Relaxed structures from a DFT study of one Ni atom on free-standing pristine monolayer GaSe

They can include metastable forms and reference structures, such as a clean host or a free molecule. Learned potentials proposed many of the starting structures, and made any amorphous part.

A slab (Ga32NiSe32), relaxed in r2SCAN+rVV10:
65
Lattice="15.0029 0 0 -7.5014 12.9929 0 0 0 19" pbc="T T F"
Se 1.879 1.22 6.813
Se -3.661 10.814 6.813
Se 7.456 10.836 6.905
Se 5.641 1.126 6.964
Se 9.389 1.123 6.972
Se 13.13 1.094 7.025
Se -0.003 4.369 6.987
Se 3.76 4.385 6.975
Se 7.512 4.373 6.972
Se 11.25 4.364 6.986
Se -1.874 7.61 6.987
Se 1.886 7.619 6.97
Se 5.652 7.638 7.046
Se 9.358 7.628 7.025
Se 0.022 10.86 6.974
Se 3.784 10.872 7.045
Ga -5.579 11.972 7.711
Ga 0.013 2.197 8.133
Ga 3.751 2.205 8.102
Ga 7.518 2.21 8.131
Ga -1.882 5.445 8.146
Ga 5.642 5.445 8.147
Ga 1.878 5.459 8.137
Ga -3.747 8.71 8.133
Ga 0.012 8.693 8.136
Ga -1.872 11.942 8.102
Ga 1.88 11.96 8.146
Ga 11.251 2.202 8.156
Ga 9.378 5.445 8.156
Ga 3.743 8.692 8.172
Ga 7.517 8.738 8.229
Ga 5.668 11.938 8.228
Ga -5.487 12.025 10.099
Ga 3.742 2.187 10.55
Ga -1.891 11.941 10.549
Ga 0.01 2.186 10.577
Ga 7.516 2.209 10.564
Ga 11.255 2.195 10.587
Ga -1.883 5.443 10.572
Ga 5.622 5.427 10.569
Ga 1.868 5.451 10.568
Ga 9.374 5.452 10.587
Ga -3.757 8.714 10.577
Ga 0 8.688 10.568
Ga 3.726 8.682 10.598
Ga 1.855 11.952 10.568
Ga 7.485 8.759 10.689
Ga 5.671 11.897 10.688
Se 5.627 1.116 11.693
Se 9.372 1.118 11.738
Se 13.138 1.123 11.742
Se 3.74 4.346 11.709
Se -0.006 4.364 11.715
Se 7.5 4.361 11.739
Se 11.25 4.364 11.739
Se -1.88 7.609 11.714
Se 1.854 7.6 11.75
Se 5.595 7.566 11.729
Se 9.389 7.62 11.742
Se -0.021 10.862 11.708
Se 3.692 10.859 11.729
Se 1.882 1.154 11.759
Se -3.717 10.85 11.76
Se 7.259 10.723 12.108
Ni -5.809 11.838 12.187

A slab (Ga32NiSe32, net moment 2 μB), relaxed in r2SCAN+rVV10:
65
Lattice="15.0029 0 0 -7.5014 12.9929 0 0 0 19" pbc="T T F"
Se 5.623 1.076 7.049
Se 9.378 1.077 7.048
Se -0.002 4.338 7.037
Se 3.742 4.333 7.048
Se 7.499 4.331 7.033
Se 5.62 7.585 7.05
Se 9.38 7.584 7.048
Se -3.745 10.823 7.034
Se 3.742 10.824 7.037
Se 1.855 1.073 7.088
Se 13.145 1.072 7.088
Se 11.257 4.333 7.05
Se -1.877 7.579 7.062
Se 1.875 7.579 7.062
Se -0.001 10.829 7.063
Se 7.5 10.85 7.087
Ga -0.002 2.194 8.245
Ga 3.745 2.164 8.191
Ga 7.5 2.169 8.2
Ga 11.256 2.162 8.191
Ga -1.869 5.411 8.215
Ga 1.866 5.41 8.215
Ga 5.627 5.412 8.199
Ga 9.372 5.413 8.199
Ga -3.751 8.671 8.214
Ga -0.002 8.662 8.217
Ga 3.748 8.671 8.215
Ga 7.5 8.668 8.191
Ga -5.601 11.895 8.241
Ga -1.884 11.904 8.214
Ga 1.881 11.906 8.216
Ga 5.599 11.896 8.244
Ga 3.756 2.169 10.614
Ga 7.501 2.17 10.63
Ga 11.246 2.168 10.614
Ga -1.876 5.411 10.649
Ga 1.873 5.409 10.649
Ga 5.627 5.412 10.629
Ga 9.371 5.412 10.629
Ga -3.755 8.666 10.648
Ga -0.001 8.662 10.646
Ga 3.753 8.666 10.649
Ga 7.502 8.655 10.613
Ga -1.883 11.911 10.649
Ga -0.002 2.223 10.682
Ga -5.578 11.881 10.68
Ga 1.877 11.912 10.65
Ga 5.576 11.882 10.682
Ni -7.497 12.989 11.483
Se 5.629 1.092 11.786
Se 9.372 1.093 11.788
Se 3.759 4.33 11.788
Se 7.499 4.332 11.789
Se 11.241 4.33 11.786
Se -0.003 4.355 11.843
Se -1.879 7.58 11.8
Se 1.876 7.578 11.8
Se 5.631 7.571 11.785
Se 9.371 7.571 11.787
Se -3.734 10.817 11.844
Se -0.003 10.829 11.8
Se 3.729 10.817 11.843
Se 13.019 1.146 11.966
Se 1.982 1.152 11.966
Se 7.495 10.699 11.967

A slab (Ga32NiSe32, net moment 2 μB), relaxed in r2SCAN+rVV10:
65
Lattice="15.0029 0 0 -7.5014 12.9929 0 0 0 19" pbc="T T F"
Se 1.869 1.084 7.113
Se 5.622 1.081 7.132
Se 9.378 1.081 7.13
Se 13.131 1.085 7.113
Se -0.001 4.328 7.131
Se 3.751 4.331 7.127
Se 7.499 4.334 7.13
Se 11.249 4.331 7.128
Se -1.878 7.58 7.132
Se 1.875 7.58 7.131
Se 5.621 7.583 7.114
Se 9.38 7.584 7.112
Se -3.753 10.822 7.114
Se -0.001 10.829 7.127
Se 3.75 10.823 7.114
Se 7.501 10.829 7.066
Ga -0.001 2.157 8.284
Ga 3.741 2.164 8.284
Ga 7.501 2.166 8.285
Ga 11.258 2.163 8.283
Ga -1.877 5.413 8.284
Ga 1.875 5.413 8.285
Ga 5.623 5.421 8.284
Ga 9.376 5.422 8.283
Ga 7.5 8.626 8.279
Ga -3.759 8.665 8.284
Ga -0.001 8.664 8.286
Ga 3.756 8.666 8.284
Ga -5.594 11.929 8.281
Ga -1.881 11.905 8.285
Ga 1.879 11.906 8.285
Ga 5.591 11.929 8.28
Ni 7.5 10.828 9.499
Ga -0.001 2.158 10.715
Ga 3.742 2.164 10.716
Ga 7.501 2.166 10.715
Ga 11.257 2.164 10.715
Ga -1.878 5.414 10.714
Ga 1.875 5.413 10.714
Ga 5.622 5.421 10.716
Ga 9.376 5.422 10.715
Ga 7.502 8.626 10.719
Ga -3.758 8.666 10.715
Ga 0 8.664 10.715
Ga 3.758 8.666 10.714
Ga -5.596 11.929 10.721
Ga -1.882 11.904 10.717
Ga 1.879 11.906 10.717
Ga 5.593 11.93 10.719
Se 1.869 1.085 11.887
Se 5.622 1.081 11.868
Se 9.379 1.082 11.87
Se 13.131 1.085 11.885
Se -0.002 4.329 11.868
Se 3.75 4.33 11.873
Se 7.499 4.335 11.869
Se 11.249 4.331 11.871
Se -1.878 7.581 11.868
Se 1.877 7.58 11.868
Se 5.622 7.584 11.885
Se 9.38 7.583 11.886
Se -3.754 10.822 11.886
Se -0.001 10.829 11.874
Se 3.751 10.823 11.885
Se 7.5 10.828 11.934

A slab (Ga32NiSe32, net moment 2 μB), relaxed in r2SCAN+rVV10:
65
Lattice="15.0029 0 0 -7.5014 12.9929 0 0 0 19" pbc="T T F"
Se 1.932 1.118 6.916
Se 13.068 1.116 6.92
Se 7.499 10.762 6.917
Se 5.624 1.094 7.141
Se 9.375 1.094 7.14
Se 3.758 4.326 7.141
Se 7.499 4.331 7.102
Se 11.241 4.326 7.14
Se -1.873 7.582 7.109
Se 1.87 7.581 7.108
Se 5.634 7.575 7.139
Se 9.366 7.575 7.139
Se -0.001 10.824 7.109
Se -0.002 4.281 7.232
Se -3.796 10.853 7.231
Se 3.792 10.853 7.232
Ga 0 2.013 8.183
Ga -5.76 11.988 8.182
Ga 5.757 11.986 8.184
Ga 3.704 2.14 8.273
Ga 11.295 2.14 8.272
Ga 7.5 2.184 8.286
Ga -1.902 5.425 8.29
Ga 1.898 5.425 8.291
Ga 5.64 5.406 8.286
Ga 9.359 5.405 8.285
Ga -3.755 8.636 8.29
Ga 3.752 8.635 8.29
Ga -0.001 8.663 8.281
Ga 7.5 8.715 8.272
Ga -1.855 11.926 8.292
Ga 1.852 11.927 8.293
Ni 0.001 0.001 9.497
Ga 3.705 2.139 10.729
Ga 11.295 2.141 10.728
Ga 7.5 2.184 10.713
Ga -1.902 5.425 10.708
Ga 1.897 5.425 10.708
Ga 5.639 5.406 10.713
Ga 9.359 5.405 10.712
Ga -3.755 8.636 10.708
Ga 3.752 8.636 10.708
Ga -0.001 8.662 10.72
Ga 7.5 8.713 10.728
Ga -1.856 11.926 10.71
Ga 1.852 11.926 10.71
Ga -0.001 2.011 10.816
Ga -5.762 11.989 10.816
Ga 5.758 11.988 10.815
Se -0.003 4.281 11.768
Se -3.797 10.853 11.768
Se 3.793 10.853 11.767
Se 5.625 1.094 11.86
Se 9.375 1.094 11.861
Se 3.758 4.326 11.859
Se 7.499 4.332 11.897
Se 11.24 4.326 11.86
Se -1.874 7.582 11.891
Se 1.872 7.581 11.891
Se 5.634 7.575 11.859
Se 9.367 7.574 11.858
Se -0.002 10.824 11.891
Se 1.932 1.117 12.084
Se 13.068 1.116 12.081
Se 7.499 10.761 12.081

A slab (Ga32NiSe32, net moment 2 μB), relaxed in r2SCAN+rVV10:
65
Lattice="15.0029 0 0 -7.5014 12.9929 0 0 0 19" pbc="T T F"
Se 7.5 10.828 6.646
Se 5.631 1.087 7.011
Se 9.369 1.087 7.011
Se -0.001 4.33 7.016
Se 3.749 4.331 7.026
Se 7.5 4.324 7.011
Se 11.25 4.331 7.026
Se -1.878 7.58 7.016
Se 1.875 7.58 7.016
Se -0.001 10.828 7.026
Se 1.881 1.08 7.052
Se 13.119 1.08 7.053
Se 5.631 7.574 7.052
Se 9.369 7.575 7.052
Se -3.75 10.836 7.052
Se 3.748 10.836 7.053
Ga 7.5 8.756 8.075
Ga -5.708 11.863 8.075
Ga 5.706 11.864 8.076
Ga -0.001 2.175 8.194
Ga 3.77 2.167 8.189
Ga 7.5 2.166 8.183
Ga 11.23 2.167 8.189
Ga -1.873 5.416 8.182
Ga 1.87 5.416 8.182
Ga 5.634 5.395 8.189
Ga 9.365 5.396 8.189
Ga -3.745 8.658 8.193
Ga -0.001 8.659 8.182
Ga 3.741 8.658 8.194
Ga -1.865 11.928 8.189
Ga 1.862 11.928 8.189
Ni 7.5 10.828 9.157
Ga -0.001 2.167 10.613
Ga 3.755 2.151 10.613
Ga 7.5 2.166 10.621
Ga 11.246 2.151 10.613
Ga -1.874 5.415 10.616
Ga 1.871 5.415 10.616
Ga 5.64 5.417 10.613
Ga 9.359 5.417 10.613
Ga -3.751 8.662 10.613
Ga -0.001 8.659 10.616
Ga 3.748 8.661 10.613
Ga -1.888 11.922 10.614
Ga 1.884 11.923 10.614
Ga 7.501 8.936 10.72
Ga -5.865 11.774 10.72
Ga 5.861 11.773 10.72
Se 1.864 1.041 11.719
Se 13.137 1.04 11.719
Se 5.657 7.61 11.719
Se 9.344 7.61 11.719
Se -3.795 10.84 11.719
Se 3.791 10.84 11.719
Se 5.627 1.084 11.785
Se 9.373 1.084 11.786
Se -0.002 4.329 11.776
Se 3.75 4.33 11.764
Se 7.5 4.329 11.785
Se 11.249 4.331 11.764
Se -1.879 7.581 11.776
Se 1.876 7.58 11.776
Se -0.002 10.829 11.764
Se 7.5 10.828 12.354

A slab (Ga32NiSe32, net moment 2 μB), relaxed in r2SCAN+rVV10:
65
Lattice="15.0029 0 0 -7.5014 12.9929 0 0 0 19" pbc="T T F"
Se 13.155 1.066 6.647
Se 5.653 1.068 7.239
Se 3.781 4.316 7.218
Se 7.527 4.315 7.216
Se -1.848 7.561 7.225
Se 1.904 7.562 7.239
Se 5.654 7.559 7.218
Se 9.403 7.562 7.239
Se -3.725 10.812 7.229
Se 0.029 10.812 7.225
Se 1.861 1.079 7.284
Se 9.444 1.079 7.282
Se 0.018 4.273 7.282
Se 11.289 4.274 7.281
Se 3.81 10.841 7.282
Se 7.497 10.84 7.284
Ga -0.21 2.013 8.281
Ga 11.513 2.014 8.277
Ga 5.653 12.167 8.281
Ga 3.768 2.162 8.39
Ga 7.54 2.162 8.389
Ga -1.848 5.399 8.388
Ga 1.908 5.382 8.389
Ga 5.655 5.396 8.382
Ga 9.399 5.382 8.388
Ga -3.72 8.646 8.387
Ga 0.024 8.647 8.387
Ga 3.794 8.649 8.389
Ga 7.513 8.648 8.389
Ga -5.598 11.893 8.39
Ga -1.846 11.891 8.388
Ga 1.902 11.893 8.388
Ni 13.149 1.069 9.842
Ga 3.79 2.167 10.815
Ga 7.517 2.167 10.813
Ga -1.847 5.407 10.806
Ga 1.924 5.398 10.813
Ga 5.655 5.396 10.82
Ga 9.383 5.398 10.812
Ga -3.719 8.646 10.82
Ga 0.024 8.647 10.821
Ga 3.788 8.628 10.813
Ga 7.519 8.626 10.814
Ga -5.592 11.889 10.809
Ga -1.846 11.89 10.821
Ga 1.896 11.888 10.807
Ga -0.055 2.101 10.924
Ga 11.357 2.104 10.925
Ga 5.653 11.99 10.925
Se 1.903 1.074 11.949
Se 9.402 1.074 11.948
Se 0.035 4.311 11.949
Se 11.272 4.312 11.948
Se 3.785 10.807 11.95
Se 7.522 10.807 11.949
Se 5.654 1.067 11.977
Se 3.785 4.319 11.992
Se 7.523 4.318 11.993
Se -1.848 7.561 11.987
Se 1.903 7.563 11.976
Se 5.654 7.554 11.991
Se 9.404 7.562 11.976
Se -3.724 10.812 11.985
Se 0.029 10.812 11.988
Se 13.153 1.068 12.353
